Relaxed crystal structures

Ca4Bi6O13 (Amm2), relaxed in HSE06:
{"group": "Amm2", "cell": {"a": 7.239, "b": 17.534, "c": 5.934}, "sites": [["Ca", "8f", 0.2468, 0.2144, 0], ["Bi", "4c", 0.2722, 0, 0.0664], ["Bi", "4d", 0, 0.113, 0.5461], ["Bi", "4e", 0.5, 0.1144, 0.559], ["O", "2a", 0, 0, 0.1545], ["O", "4d", 0, 0.2159, 0.7173], ["O", "4e", 0.5, 0.2202, 0.7038], ["O", "8f", 0.2407, 0.1543, 0.3577], ["O", "8f", 0.2722, 0.0891, 0.8389]]}
